Relaxed structures from a DFT study of C on Ga's site at the As core of the 90° Shockley partial in GaAs (F-43m)

They can include metastable forms and reference structures, such as a clean host or a free molecule. Learned potentials proposed many of the starting structures, and made any amorphous part.

The defect in the dipole's cell (As288CGa287, net moment 1 μB), relaxed in r2SCAN:
576
Lattice="19.6274 -19.6999 0.0151 21.968 19.6999 -0.0305 0 0 16.0337" pbc="T T T"
Ga 22.722 -16 0.008
As 22.623 -13.541 0.008
Ga 18.008 -12.705 0.01
As 10.981 -10.258 0.018
As 17.978 -10.244 0.007
As 24.875 -10.24 0.003
Ga 20.298 -9.429 0.006
As 20.338 -6.97 0.006
As 27.188 -7.01 0.01
Ga 8.596 -6.119 0.015
Ga 15.708 -6.136 0.002
Ga 22.656 -6.147 0.003
As 8.504 -3.662 0.016
As 15.841 -3.68 -0.002
Ga 3.806 -2.871 0.011
Ga 18.204 -2.866 0.004
As 18.528 -0.42 0.006
Ga 1.107 0.412 0.017
Ga 20.845 0.426 -0.007
As 35.453 2.831 -0.003
As 21.139 2.872 0.003
As 14.356 3.006 -0.006
Ga 23.472 3.702 0.002
Ga 37.763 3.715 -0.017
Ga 16.639 3.753 0.004
As 30.598 6.08 0.022
As 16.708 6.188 0.008
As 23.583 6.157 0.002
Ga 32.934 6.949 -0.007
Ga 19.003 6.991 0.001
Ga 25.918 6.959 0.004
As 12.131 9.414 -0.009
As 19.021 9.438 0.002
As 25.95 9.423 -0.002
Ga 14.428 10.207 0.023
Ga 21.319 10.262 -0.007
Ga 28.274 10.254 0.007
As 21.277 12.717 -0.014
As 28.247 12.719 -0.009
Ga 16.685 13.467 -0.015
Ga 23.582 13.537 -0.015
As 23.468 15.993 -0.027
Ga 18.845 16.799 -0.023
Ga 31.779 -2.959 0.093
As 3.447 -0.419 0.075
Ga 7.907 0.394 0.058
Ga 30.575 3.584 0.065
As 14.401 12.646 0.061
Ga 13.886 0.622 0.272
As 32.393 -0.597 0.647
Ga 11.642 0.608 1.306
As 34.684 -0.605 1.713
Ga 12.182 -6.049 1.943
As 12.246 -3.567 1.853
Ga 28.434 -2.901 1.932
As 10.969 2.931 1.898
Ga 8.703 7.008 1.947
As 16.986 -16.816 2.006
Ga 19.29 -15.985 2.013
As 19.173 -13.532 2.011
As 26.045 -13.507 1.989
Ga 14.474 -12.742 2.012
Ga 21.478 -12.716 2.01
As 14.471 -10.259 2.007
As 21.441 -10.26 2.009
As 28.302 -10.259 1.992
Ga 30.597 -9.472 1.983
Ga 9.818 -9.392 2.026
Ga 16.807 -9.43 2.013
Ga 23.741 -9.435 2.012
As 16.849 -6.961 2.019
As 23.768 -6.983 2.011
As 30.573 -7.027 1.971
As 9.831 -6.899 2.014
Ga 26.07 -6.18 2.011
Ga 19.188 -6.149 2.012
As 5.022 -3.674 2.025
As 19.339 -3.69 2.011
As 26.157 -3.724 2.012
Ga 35.036 -3.027 1.964
Ga 21.687 -2.86 1.989
Ga 14.691 -2.805 1.982
As 28.748 -0.462 1.957
As 21.936 -0.409 2.009
Ga 17.497 0.414 2.039
Ga 24.267 0.432 1.983
Ga 39.285 0.432 1.967
As 4.238 2.869 1.998
As 17.714 2.871 2.01
As 24.631 2.869 2
Ga 27.02 3.628 1.988
Ga 34.156 3.576 1.997
Ga 20.018 3.699 2.012
Ga 6.492 3.751 1.96
Ga 13.21 3.823 1.974
As 27.094 6.108 1.997
As 34.102 6.076 1.989
As 13.267 6.243 2.006
As 20.126 6.154 2.007
Ga 29.437 6.931 2.032
Ga 15.572 6.986 2.013
Ga 22.436 6.984 2.006
As 15.577 9.422 2.024
As 22.471 9.442 2.002
As 29.465 9.421 2.009
Ga 17.868 10.241 2.007
Ga 24.789 10.261 2.001
As 17.826 12.688 2.001
As 24.76 12.724 1.994
Ga 20.113 13.52 1.992
Ga 27.079 13.564 1.999
As 19.998 15.973 1.979
Ga 22.281 16.81 1.978
As 21.965 19.269 1.982
Ga 32.867 -6.279 2.087
As 32.756 -3.846 2.147
Ga 7.345 -2.795 2.064
As 15.208 -0.393 2.065
Ga 4.647 0.419 2.064
As 31.705 2.768 2.123
As 7.031 -0.341 2.203
Ga 31.01 0.397 2.405
As 11.756 -0.36 3.636
Ga 35.696 0.417 3.848
As 29.436 -3.905 3.948
Ga 11.198 -2.75 3.915
As 38.075 -0.429 3.897
Ga 27.642 0.391 3.936
Ga 9.857 3.802 3.926
As 9.844 6.235 3.945
As 20.441 -16.827 4.015
Ga 22.732 -15.998 4.02
As 15.678 -13.542 4.011
As 22.619 -13.547 4.015
Ga 18.001 -12.718 4.013
Ga 24.909 -12.726 4.009
As 10.985 -10.261 4.023
As 17.973 -10.258 4.013
As 24.863 -10.279 4.011
Ga 27.156 -9.48 4.002
Ga 13.308 -9.385 4.003
Ga 20.292 -9.441 4.013
As 20.331 -6.983 4.014
As 27.156 -7.047 4.011
As 13.33 -6.896 3.983
Ga 29.457 -6.316 4.004
Ga 22.642 -6.155 4.014
Ga 15.688 -6.106 4.021
Ga 8.676 -6.004 4.026
As 36.187 -3.761 3.994
As 22.766 -3.7 4.012
As 15.794 -3.64 4.03
As 8.702 -3.496 4.03
Ga 3.78 -2.883 4.018
Ga 25.073 -2.87 4.016
Ga 18.182 -2.849 4.017
As 3.444 -0.427 4.017
As 25.337 -0.421 3.996
Ga 1.129 0.417 3.993
Ga 20.851 0.42 4.046
As 28.152 2.815 4.034
As 14.282 2.878 3.965
As 21.154 2.87 4.013
As 35.417 2.859 3.983
As 7.573 2.998 3.99
Ga 16.579 3.686 4.009
Ga 23.487 3.703 4.007
Ga 37.755 3.7 3.97
As 16.678 6.141 4.016
As 23.597 6.162 4.007
Ga 32.942 6.945 4.004
Ga 12.127 7.039 3.999
Ga 18.979 6.961 4.011
Ga 25.934 6.968 4.001
As 19.006 9.414 4.009
As 25.974 9.442 3.999
As 12.111 9.473 3.998
Ga 14.425 10.209 4.027
Ga 21.306 10.247 4.007
Ga 28.303 10.294 4.006
As 21.266 12.703 3.999
As 28.308 12.78 3.996
Ga 16.671 13.49 4.004
Ga 23.571 13.522 3.996
As 23.449 15.978 3.986
Ga 18.816 16.815 3.959
As 18.511 -0.404 4.088
Ga 14.052 0.402 4.054
Ga 30.572 3.607 4.122
As 30.598 6.094 4.066
As 14.4 12.641 4.055
Ga 31.647 -3.038 4.202
Ga 8.07 0.608 4.289
As 31.147 -0.636 4.727
Ga 10.309 0.6 5.329
As 28.868 -0.622 5.787
As 34.79 -0.475 5.895
Ga 39.245 0.417 5.918
As 10.939 2.926 5.908
As 16.959 -16.826 6.009
Ga 19.272 -15.999 6.016
As 19.161 -13.542 6.02
As 26.043 -13.506 6.027
Ga 14.511 -12.7 6.016
Ga 21.47 -12.726 6.02
As 21.431 -10.269 6.02
As 28.305 -10.258 6.005
As 14.489 -10.232 6.005
Ga 30.6 -9.467 6.031
Ga 9.821 -9.393 6.028
Ga 16.82 -9.421 6.016
Ga 23.732 -9.446 6.013
As 16.86 -6.961 6.012
As 23.756 -6.996 6.018
As 30.589 -7.035 6.038
As 9.833 -6.902 6.027
Ga 19.194 -6.151 6.018
Ga 26.058 -6.204 6.016
Ga 12.181 -6.051 6.008
As 26.133 -3.759 6.018
As 4.998 -3.706 6.012
As 19.327 -3.696 6.017
As 12.24 -3.564 6.007
Ga 28.427 -3.021 5.988
Ga 21.659 -2.861 6.021
Ga 35.057 -2.94 5.999
Ga 7.306 -2.815 6.013
As 21.987 -0.416 6.032
Ga 24.305 0.437 6.021
As 4.234 2.874 6.013
As 17.696 2.866 6.019
As 24.623 2.88 6.02
Ga 13.224 3.732 5.974
Ga 20.015 3.685 6.015
Ga 26.983 3.686 6.016
Ga 34.237 3.691 6.027
Ga 6.498 3.753 6.02
As 20.124 6.145 6.015
As 27.084 6.147 6.02
As 13.244 6.189 5.995
As 34.158 6.154 6.006
Ga 8.706 7.002 5.966
Ga 15.547 6.969 6.016
Ga 22.437 6.972 6.012
Ga 29.425 6.97 6.044
As 15.559 9.413 6.031
As 22.469 9.43 6.009
As 29.46 9.447 6.019
Ga 17.857 10.228 6.008
Ga 24.79 10.239 6.008
As 17.82 12.675 6.001
As 24.753 12.702 5.998
Ga 20.102 13.529 5.996
Ga 27.067 13.539 5.995
As 19.973 15.987 5.976
Ga 22.266 16.819 5.982
As 21.97 19.282 5.959
Ga 32.887 -6.284 6.078
As 32.841 -3.853 6.138
Ga 14.657 -2.779 6.061
As 6.75 -0.404 6.094
Ga 4.47 0.41 6.054
Ga 17.32 0.42 6.085
As 31.912 2.823 6.133
As 14.929 -0.327 6.204
Ga 32.561 0.44 6.397
As 10.198 -0.388 7.638
Ga 10.819 -2.775 7.913
Ga 27.907 0.401 7.944
Ga 35.928 0.388 7.868
Ga 9.872 3.773 7.927
As 20.431 -16.828 8.023
Ga 22.722 -16 8.025
As 15.683 -13.53 8.024
As 22.623 -13.541 8.024
Ga 18.004 -12.709 8.027
Ga 24.905 -12.682 8.018
As 10.985 -10.25 8.036
As 17.973 -10.248 8.026
As 24.877 -10.237 8.019
Ga 13.32 -9.412 8.014
Ga 20.293 -9.433 8.025
Ga 27.178 -9.437 8.008
As 20.331 -6.974 8.028
As 27.201 -6.989 8.02
As 13.363 -6.939 7.992
Ga 22.647 -6.151 8.025
Ga 29.498 -6.183 8.045
Ga 8.597 -6.119 8.033
Ga 15.713 -6.135 8.022
As 36.189 -3.788 8.003
As 8.505 -3.662 8.033
As 15.851 -3.679 8.021
As 22.78 -3.692 8.029
Ga 3.803 -2.871 8.025
Ga 18.216 -2.866 8.035
Ga 25.096 -2.859 8.018
As 18.539 -0.421 8.028
As 25.512 -0.422 7.958
As 38.222 -0.437 7.957
Ga 1.103 0.412 8.033
Ga 20.86 0.419 8.019
As 28.196 2.84 7.998
As 35.446 2.826 8.01
As 7.629 2.878 8
As 21.148 2.868 8.024
As 14.355 3.009 8.007
Ga 23.481 3.701 8.026
Ga 37.756 3.711 7.998
Ga 16.638 3.757 8.019
As 30.606 6.104 8.04
As 9.838 6.208 7.964
As 16.706 6.193 8.021
As 23.587 6.155 8.023
Ga 25.925 6.946 8.037
Ga 12.126 7.008 8.003
Ga 19.001 6.994 8.016
Ga 32.943 6.96 8.012
As 12.111 9.449 8.024
As 19.017 9.441 8.015
As 25.954 9.414 8.023
Ga 14.418 10.212 8.04
Ga 21.317 10.263 8.009
Ga 28.276 10.253 8.027
As 21.273 12.718 8
As 28.248 12.719 8.009
Ga 16.671 13.472 8.003
Ga 23.58 13.536 8
As 23.463 15.992 7.985
Ga 18.821 16.797 7.991
As 29.543 -3.732 8.085
As 3.444 -0.419 8.092
Ga 7.908 0.395 8.075
Ga 30.595 3.619 8.091
As 14.386 12.649 8.076
Ga 31.855 -3.01 8.202
Ga 13.883 0.625 8.288
As 32.439 -0.624 8.654
Ga 11.641 0.61 9.322
As 34.709 -0.611 9.738
As 12.247 -3.567 9.87
As 10.968 2.932 9.913
As 16.983 -16.816 10.021
Ga 19.288 -15.985 10.028
As 19.173 -13.532 10.028
As 26.046 -13.505 10.007
Ga 14.478 -12.738 10.03
Ga 21.478 -12.714 10.027
As 14.474 -10.256 10.026
As 21.444 -10.258 10.026
As 28.302 -10.254 10.008
Ga 30.591 -9.454 10.047
Ga 9.819 -9.392 10.045
Ga 16.81 -9.427 10.033
Ga 23.744 -9.432 10.026
As 16.854 -6.958 10.04
As 23.775 -6.979 10.028
As 9.832 -6.899 10.032
Ga 26.077 -6.172 10.02
Ga 19.193 -6.146 10.037
Ga 12.182 -6.049 9.96
As 5.021 -3.674 10.039
As 26.183 -3.716 10.023
Ga 35.058 -3.028 10.03
Ga 14.691 -2.805 9.999
As 28.828 -0.462 10.013
As 21.987 -0.408 10.02
Ga 24.342 0.422 9.974
Ga 39.273 0.43 9.979
As 4.238 2.87 10.014
As 17.714 2.873 10.023
As 24.648 2.863 10.022
Ga 34.157 3.581 10.014
Ga 20.018 3.701 10.026
Ga 6.492 3.752 9.977
Ga 13.209 3.825 9.986
As 27.104 6.089 10.039
As 34.109 6.08 10.006
As 13.267 6.245 10.017
As 20.126 6.156 10.021
Ga 8.704 7.012 9.965
Ga 15.571 6.989 10.027
Ga 22.436 6.984 10.024
As 15.575 9.425 10.037
As 22.47 9.442 10.017
As 29.466 9.421 10.03
Ga 17.866 10.242 10.021
Ga 24.789 10.261 10.018
As 17.823 12.69 10.014
As 24.76 12.724 10.009
Ga 20.11 13.523 10.007
Ga 27.078 13.564 10.015
As 19.994 15.976 9.988
Ga 22.277 16.812 9.989
As 21.957 19.27 9.997
As 30.566 -7.005 10.078
Ga 32.876 -6.299 10.124
As 19.349 -3.687 10.054
Ga 21.701 -2.856 10.053
Ga 28.468 -2.894 10.132
Ga 7.343 -2.795 10.078
As 15.208 -0.392 10.078
Ga 4.646 0.42 10.08
Ga 17.497 0.416 10.053
As 31.72 2.783 10.133
Ga 27.04 3.601 10.064
Ga 29.441 6.93 10.059
As 32.791 -3.879 10.247
As 7.029 -0.341 10.219
Ga 31.121 0.394 10.415
As 11.754 -0.36 11.651
Ga 11.194 -2.751 11.93
As 38.077 -0.427 11.921
Ga 35.694 0.418 11.877
Ga 9.857 3.799 11.942
As 20.44 -16.825 12.031
Ga 22.732 -15.997 12.037
As 15.682 -13.539 12.029
As 22.62 -13.544 12.031
Ga 18.005 -12.714 12.031
Ga 24.91 -12.722 12.027
As 10.985 -10.265 12.041
As 17.981 -10.253 12.032
As 24.867 -10.273 12.028
Ga 27.162 -9.486 12.019
Ga 13.308 -9.386 12.021
Ga 20.301 -9.434 12.032
As 20.347 -6.975 12.035
As 27.154 -7.049 12.025
As 13.329 -6.896 12
Ga 15.687 -6.105 12.039
Ga 22.663 -6.145 12.036
Ga 8.674 -6.005 12.042
As 36.225 -3.767 12.033
As 15.79 -3.638 12.05
As 8.7 -3.496 12.046
Ga 3.78 -2.882 12.031
Ga 18.176 -2.846 12.04
As 3.441 -0.426 12.032
As 25.369 -0.417 12.017
Ga 1.125 0.419 12.008
Ga 20.864 0.424 12.046
As 14.282 2.875 11.975
As 21.153 2.874 12.026
As 35.419 2.861 12.001
As 7.573 2.996 12.006
Ga 16.578 3.686 12.021
Ga 23.488 3.698 12.023
Ga 37.757 3.701 11.988
As 16.678 6.142 12.029
As 9.845 6.231 11.96
As 23.597 6.159 12.021
Ga 32.942 6.94 12.021
Ga 12.133 7.02 12.018
Ga 18.978 6.962 12.024
Ga 25.934 6.968 12.024
As 12.126 9.449 12.024
As 19.007 9.415 12.021
As 25.973 9.442 12.018
Ga 21.306 10.248 12.021
Ga 28.303 10.293 12.024
As 21.267 12.704 12.012
As 28.307 12.779 12.013
Ga 16.683 13.484 12.027
Ga 23.571 13.526 12.009
As 23.449 15.981 11.997
Ga 18.842 16.82 11.983
Ga 29.422 -6.253 12.112
As 22.848 -3.695 12.065
Ga 25.183 -2.856 12.055
As 18.519 -0.401 12.096
Ga 27.719 0.246 12.072
Ga 14.051 0.4 12.066
As 28.183 2.722 12.106
Ga 30.581 3.586 12.149
As 30.601 6.08 12.086
Ga 14.437 10.198 12.052
As 14.416 12.627 12.084
As 29.351 -3.784 12.323
Ga 31.673 -2.996 12.27
Ga 8.069 0.606 12.306
As 31.282 -0.627 12.636
Ga 10.308 0.598 13.345
As 34.823 -0.47 13.943
Ga 39.248 0.421 13.94
As 10.94 2.922 13.924
As 16.963 -16.821 14.027
Ga 19.276 -15.993 14.034
As 19.17 -13.533 14.037
As 26.043 -13.507 14.044
Ga 14.514 -12.698 14.033
Ga 21.48 -12.712 14.037
As 28.308 -10.266 14.022
As 14.491 -10.231 14.021
As 21.452 -10.248 14.037
Ga 30.61 -9.498 14.047
Ga 9.818 -9.397 14.044
Ga 16.823 -9.419 14.032
Ga 23.759 -9.414 14.03
As 16.863 -6.959 14.028
As 9.83 -6.904 14.044
As 23.805 -6.948 14.037
Ga 26.13 -6.155 14.035
Ga 12.178 -6.052 14.024
Ga 19.197 -6.147 14.033
As 4.997 -3.705 14.028
As 19.336 -3.693 14.03
As 26.458 -3.665 14.041
As 12.233 -3.564 14.023
C 28.442 -3.013 14.027
Ga 21.674 -2.861 14.033
Ga 35.092 -2.931 14.027
Ga 7.305 -2.815 14.029
As 28.828 -0.97 13.964
As 21.973 -0.414 14.04
Ga 24.285 0.436 14.026
As 4.233 2.873 14.029
As 17.693 2.868 14.032
As 24.621 2.876 14.035
Ga 13.228 3.718 13.989
Ga 20.01 3.688 14.027
Ga 26.991 3.667 14.035
Ga 34.244 3.692 14.047
Ga 6.498 3.751 14.036
As 20.121 6.147 14.028
As 27.084 6.134 14.035
As 13.253 6.169 14.009
As 34.161 6.154 14.024
Ga 8.708 6.994 13.982
Ga 15.552 6.96 14.035
Ga 22.435 6.971 14.025
As 22.468 9.43 14.022
As 29.459 9.44 14.036
Ga 17.866 10.222 14.026
Ga 24.786 10.246 14.021
As 17.834 12.668 14.02
As 24.751 12.707 14.012
Ga 20.113 13.529 14.014
Ga 27.066 13.541 14.011
As 19.994 15.987 13.997
Ga 22.28 16.821 14.001
As 21.973 19.283 13.978
As 30.613 -7.069 14.056
Ga 32.904 -6.286 14.102
Ga 14.647 -2.778 14.076
As 6.749 -0.405 14.11
Ga 4.469 0.409 14.069
Ga 17.32 0.423 14.093
Ga 29.424 6.959 14.06
As 15.571 9.403 14.053
As 32.882 -3.856 14.161
As 14.928 -0.327 14.217
As 31.925 2.818 14.152
Ga 32.578 0.435 14.385
As 10.198 -0.388 15.655
As 29.403 -3.673 15.782
Ga 10.816 -2.776 15.93
Ga 27.775 0.295 15.905
Ga 35.944 0.397 15.906
Ga 9.872 3.768 15.944
As 20.431 -16.827 16.04
As 15.686 -13.527 16.041
Ga 24.904 -12.685 16.034
Ga 27.177 -9.457 16.025
Ga 13.315 -9.416 16.03
As 13.359 -6.942 16.007
Ga 29.46 -6.178 15.986
As 36.222 -3.792 16.015
As 22.836 -3.694 16.008
Ga 25.171 -2.849 16.012
As 25.401 -0.411 16.015
As 38.235 -0.436 15.984
As 28.18 2.761 15.989
As 7.629 2.876 16.016
As 9.84 6.203 15.981
Ga 12.136 6.981 16.014
